Relaxed crystal structures

LuOI (P4/nmm), relaxed in vdW-DF-cx:
{"group": "P4/nmm", "origin": 2, "cell": {"a": 3.837, "c": 9.087}, "sites": [["Lu", "2c", 0.25, 0.25, 0.1178], ["O", "2a", 0.75, 0.25, 0], ["I", "2c", 0.25, 0.25, 0.6766]]}

BiOI (P4/nmm), relaxed in vdW-DF-cx:
{"group": "P4/nmm", "origin": 2, "cell": {"a": 3.994, "c": 9.115}, "sites": [["Bi", "2c", 0.25, 0.25, 0.1349], ["O", "2a", 0.75, 0.25, 0], ["I", "2c", 0.25, 0.25, 0.6654]]}

LuOF (P4/nmm), relaxed in vdW-DF-cx:
{"group": "P4/nmm", "origin": 2, "cell": {"a": 3.824, "c": 5.338}, "sites": [["Lu", "2c", 0.25, 0.25, 0.194], ["O", "2a", 0.75, 0.25, 0], ["F", "2c", 0.25, 0.25, 0.5957]]}

LuHO (P4/nmm), relaxed in vdW-DF-cx:
{"group": "P4/nmm", "origin": 2, "cell": {"a": 3.776, "c": 5.274}, "sites": [["Lu", "2c", 0.25, 0.25, 0.2028], ["O", "2a", 0.75, 0.25, 0], ["H", "2c", 0.25, 0.25, 0.6041]]}

HfNF (P4/nmm), relaxed in vdW-DF-cx:
{"group": "P4/nmm", "origin": 2, "cell": {"a": 3.915, "c": 5.116}, "sites": [["Hf", "2c", 0.25, 0.25, 0.1599], ["N", "2a", 0.75, 0.25, 0], ["F", "2c", 0.25, 0.25, 0.5472]]}

BiOBr (P4/nmm), relaxed in vdW-DF-cx:
{"group": "P4/nmm", "origin": 2, "cell": {"a": 3.926, "c": 8.083}, "sites": [["Bi", "2c", 0.25, 0.25, 0.1553], ["O", "2a", 0.75, 0.25, 0], ["Br", "2c", 0.25, 0.25, 0.655]]}

LuHO (P4/nmm), relaxed in vdW-DF-cx:
{"group": "P4/nmm", "origin": 2, "cell": {"a": 3.193, "c": 5.796}, "sites": [["Lu", "2c", 0.25, 0.25, 0.2572], ["H", "2a", 0.75, 0.25, 0], ["O", "2c", 0.25, 0.25, 0.6477]]}

LuOF (P4/nmm), relaxed in vdW-DF-cx:
{"group": "P4/nmm", "origin": 2, "cell": {"a": 3.32, "c": 5.959}, "sites": [["Lu", "2c", 0.25, 0.25, 0.2692], ["F", "2a", 0.75, 0.25, 0], ["O", "2c", 0.25, 0.25, 0.6397]]}

PbF2 (P4/nmm), relaxed in vdW-DF-cx:
{"group": "P4/nmm", "origin": 2, "cell": {"a": 3.781, "c": 6.534}, "sites": [["Pb", "2c", 0.25, 0.25, 0.244], ["F", "2a", 0.75, 0.25, 0], ["F", "2c", 0.25, 0.25, 0.6474]]}

HgF2 (P4/nmm), relaxed in vdW-DF-cx:
{"group": "P4/nmm", "origin": 2, "cell": {"a": 3.745, "c": 5.816}, "sites": [["Hg", "2c", 0.25, 0.25, 0.2481], ["F", "2a", 0.75, 0.25, 0], ["F", "2c", 0.25, 0.25, 0.6181]]}
